Relaxed structures: Sr3Au on amorphous ZrO2

The learned potential PET-MAD made the oxide and the electrode by melting and quenching. DFT then relaxed the atoms toward forces of 0.1 eV/Å.

A periodic stack of oxide and electrode (Au7O84Sr19Zr42), relaxed in r2SCAN:
152
Lattice="10.5 0 0 0 10.5 0 0 0 24.7847" pbc="T T T"
Zr 6.5 6.461 0.026
Zr 7.59 2.728 0.207
O 8.888 4.429 0.187
O 4.677 10.301 0.165
O 0.383 0.871 0.294
Zr 3.908 8.433 0.33
Zr 1.446 5.764 0.394
Zr 1.835 2.293 0.572
O 5.675 1.983 0.739
O 8.116 0.778 0.807
O 6.646 8.581 0.901
O 6.425 4.499 1.014
O 4.666 6.57 1.024
O 2.154 7.468 1.373
O 8.044 6.66 1.526
Zr 4.638 3.814 1.637
O 2.349 4.268 1.632
O 9.243 9.208 1.819
O 3.207 1.382 1.881
Zr 5.078 0.458 2.131
Zr 9.731 0.835 2.091
O 8.489 2.789 2.2
Zr 8.801 4.941 2.211
O 0.225 5.845 2.192
O 4.163 9.026 2.356
O 0.811 2.268 2.505
Zr 0.526 8.08 2.756
O 0.896 10.068 2.841
Zr 7.546 8.273 2.88
O 5.285 2.479 3.108
Zr 3.982 7.042 3.134
O 6.014 6.981 3.238
O 6.64 10.181 3.305
O 4.171 4.928 3.362
Zr 1.353 4.28 3.529
Zr 2.119 0.979 3.655
O 7.399 4.708 3.81
O 9.906 4.104 4.028
O 2.071 7.714 4.023
O 9.384 7.769 3.974
O 9.27 1.075 4.144
Zr 8.205 2.805 4.346
O 2.564 2.874 4.397
O 3.975 0.566 4.496
Zr 4.564 2.952 4.976
Zr 6.357 6.017 5.041
O 7.056 8.241 5.08
O 1.644 5.303 5.204
O 4.335 6.941 5.269
O 6.569 1.881 5.379
Zr 6.658 10.294 5.399
O 1.398 0.544 5.558
O 5.583 4.396 5.96
Zr 2.337 7.063 5.999
Zr 8.886 7.92 6.127
O 8.075 6.093 6.235
O 8.997 2.747 6.264
O 8.52 10.073 6.32
Zr 10.055 0.981 6.401
Zr 3.339 0.206 6.513
O 0.305 7.504 6.51
Sr 10.265 4.833 6.653
O 5.278 9.96 6.731
O 4.052 2.128 6.84
O 2.807 8.811 7.07
Sr 6.774 3.058 7.653
Sr 4.975 7.91 8.111
Au 2.197 5.834 8.743
Sr 0.948 8.72 8.723
Au 0.11 1.367 9.028
Sr 3.033 2.815 9.024
Sr 8.012 9.989 9.754
Sr 10.136 4.506 10.68
Au 5.035 9.58 10.914
Sr 2.965 7.232 11.479
Sr 0.279 0.994 12.275
Sr 6.497 1.908 12.294
Sr 6.615 7.139 12.254
Au 8.282 9.833 13.09
Sr 3.194 4.005 13.399
Au 0.165 3.909 13.775
Sr 10.23 7.29 13.785
Sr 3.614 10.074 14.122
Au 4.279 6.966 14.351
Au 5.245 1.988 15.185
Sr 8.845 2.072 15.793
Sr 6.976 9.27 15.959
Sr 6.161 4.993 16.106
Sr 2.495 7.016 16.978
Sr 2.469 2.996 17.178
O 7.711 0.605 17.57
O 7.621 3.327 17.647
O 4.805 3.725 17.784
Zr 6.067 1.93 18.009
O 4.829 6.734 18.152
O 7.627 8.47 18.192
O 2.469 5.077 18.633
O 5.143 0.259 18.83
O 9.141 5.711 18.858
O 0.971 7.361 18.931
Zr 4.679 8.783 18.995
O 0.155 10.397 19.131
O 0.068 3.58 19.162
Zr 4.448 5.107 19.189
Zr 8.581 10.142 19.161
O 2.452 2.036 19.361
Zr 8.485 3.831 19.377
Zr 7.707 7.023 19.549
Zr 0.7 5.555 19.71
Zr 1.694 9.122 19.787
O 8.931 1.728 19.855
O 6.675 5.15 19.89
O 5.718 2.567 20.003
Zr 0.597 1.746 20.285
Zr 3.95 1.127 20.375
O 3.467 8.02 20.513
O 6.071 7.958 20.486
O 8.897 8.231 20.597
O 7.33 10.39 20.694
O 2.015 0.301 21.201
O 4.274 5.061 21.286
O 8.133 3.529 21.438
O 1.828 5.701 21.42
O 9.652 5.664 21.46
Zr 6.031 4.014 21.732
O 1.024 8.319 21.713
O 0.866 3.237 21.761
O 10.086 0.682 21.919
Zr 8.157 1.418 21.884
O 3.986 2.631 21.988
O 4.824 0.039 22.058
Zr 2.879 7.326 22.248
Zr 6.22 9.053 22.155
Zr 9.712 7.524 22.398
Zr 2.653 4.083 22.538
Zr 9.815 4.24 23.025
O 6.432 2.398 23.05
Zr 1.092 10.316 23.126
O 6.51 5.252 23.191
O 7.382 10.423 23.207
O 7.746 7.776 23.327
O 4.948 7.829 23.36
O 8.994 2.419 23.546
Zr 4.624 1.46 23.701
O 2.895 5.838 23.746
O 2.462 8.797 23.728
O 2.521 1.146 23.775
O 10.054 9.043 23.799
O 10.466 6.208 23.858
O 1.088 3.869 24.153
O 3.718 3.266 24.501
Zr 8.261 9.405 24.717

A periodic stack of oxide and electrode (Au7O84Sr19Zr42), relaxed in r2SCAN:
152
Lattice="10.5 0 0 0 10.5 0 0 0 25.0227" pbc="T T T"
O 2.609 0.53 0.274
Zr 3.872 7.561 0.335
Zr 7.015 5.822 0.533
Zr 9.029 9.168 0.539
Zr 9.951 4.205 0.558
O 4.962 9.369 0.58
O 8.458 2.574 0.748
O 1.257 2.983 0.676
O 2.087 8.416 0.99
Zr 6.327 2.526 1.111
O 7.496 8.004 1.315
O 0.151 0.267 1.363
O 0.792 5.429 1.364
O 5.256 6.488 1.363
O 3.341 4.257 1.652
O 7.895 10.485 1.825
O 10.016 8.105 1.934
O 6.246 4.337 2.003
O 5.225 1.151 2.105
O 8.495 5.555 2.083
Zr 2.141 10.186 2.106
Zr 1.274 7.015 2.439
Zr 6.063 9.621 2.358
Zr 9.278 1.447 2.481
O 10.039 3.361 2.605
O 3.435 7.236 2.695
Zr 1.709 3.582 2.795
Zr 4.437 5.356 2.987
O 1.991 1.5 3.172
O 7.466 2.295 3.229
Zr 8.53 7.381 3.26
O 3.991 9.807 3.292
Zr 7.744 4.326 3.623
O 2.105 5.421 3.625
O 6.48 8.112 3.745
O 1.587 8.989 3.765
O 3.768 3.351 4.013
O 0.052 6.844 4.125
Zr 4.385 1.327 4.156
O 6.272 0.14 4.326
O 5.943 4.766 4.371
O 9.555 1.15 4.464
Zr 3.526 8.1 4.645
O 8.265 5.964 4.72
O 8.779 8.74 4.84
O 0.991 3.485 4.893
O 4.16 6.197 5.014
Zr 1.063 1.435 5.246
Zr 7.485 1.583 5.304
Zr 0.217 8.58 5.402
O 3.017 0.845 5.531
O 8.045 3.541 5.617
Zr 1.324 5.429 5.573
O 5.509 2.253 5.68
Zr 6.811 8.885 5.707
Zr 4.614 4.19 5.848
O 1.988 7.52 5.928
O 4.734 8.809 6.16
O 0.628 10.303 6.346
O 7.572 0.068 6.641
Zr 7.994 5.365 6.75
O 2.786 4.636 6.765
O 10.242 5.477 6.847
O 7.079 7.229 6.83
O 5.951 4.719 7.288
Sr 2.989 10.166 7.629
Sr 4.899 6.898 8.021
Sr 9.437 0.165 8.149
Sr 0.934 3.666 8.383
Sr 0.008 7.196 9.173
Sr 5.985 3.202 9.296
Au 8.576 4.827 9.622
Au 2.789 8.345 10.344
Au 9.057 2.222 10.367
Sr 1.767 0.883 11.219
Sr 7.127 10.403 11.417
Sr 2.406 5.558 11.948
Sr 7.019 6.215 12.068
Sr 9.334 2.954 13.355
Sr 3.994 8.772 13.47
Sr 4.816 2.694 13.665
Sr 10.151 9.082 13.651
Au 7.1 8.67 14.004
Au 2.089 0.845 14.262
Au 3.964 5.659 14.65
Sr 1.682 3.562 15.815
Au 10.271 1.243 15.85
Sr 7.346 0.434 16.255
Sr 6.857 6.473 16.357
Sr 1.351 6.874 16.599
Sr 2.759 0.102 17.298
O 1.486 4.58 18.074
O 2.547 8.205 18.06
O 0.563 10.031 18.097
O 8.052 0.202 18.643
O 8.004 5.62 18.554
O 6.115 7.816 18.58
O 4.782 10.063 18.675
O 0.063 6.867 18.768
Zr 9.998 1.056 18.939
Zr 9.871 4.968 18.949
O 4.387 5.894 18.917
O 8.822 2.918 19.064
O 3.56 2.32 19.224
Zr 3.147 4.274 19.17
Zr 4.029 8.016 19.297
Zr 0.856 8.597 19.606
Zr 6.677 9.587 19.647
Zr 6.47 6.088 19.811
O 2.498 9.946 20.089
O 0.628 2.332 20.255
Zr 4.074 0.74 20.384
O 6.095 1.044 20.416
Zr 7.426 2.531 20.438
O 6.059 4.086 20.431
O 10.133 10.109 20.373
O 2.539 7.523 20.833
O 9.881 4.885 20.946
O 4.91 9.072 20.946
O 2.408 4.585 20.955
O 4.967 6.314 21.482
O 10.397 7.932 21.55
O 7.544 9.255 21.567
O 7.591 6.244 21.738
O 8.579 1.232 21.78
Zr 0.812 3.513 21.82
Zr 2.575 9.312 22.14
O 7.604 3.451 22.246
Zr 6.145 7.92 22.232
Zr 9.44 9.774 22.241
Zr 2.989 6.171 22.402
O 4.016 0.489 22.521
Zr 6.081 4.784 22.61
Zr 9.61 6.373 22.567
O 0.943 5.428 22.927
O 4.136 4.391 23.002
O 1.007 10.281 22.961
O 2.034 2.56 23.243
O 3.921 8.061 23.3
Zr 8.147 2.079 23.609
O 10.056 2.965 23.686
O 9.064 8.236 23.761
O 6.167 6.555 23.868
O 9.319 0.349 24.163
Zr 4.506 0.575 24.43
Zr 0.831 1.262 24.41
O 8.938 5.562 24.437
O 6.525 1.128 24.453
O 6.655 4.009 24.519
O 2.975 5.953 24.557
Zr 3.016 3.848 24.667
O 4.47 2.521 25.017
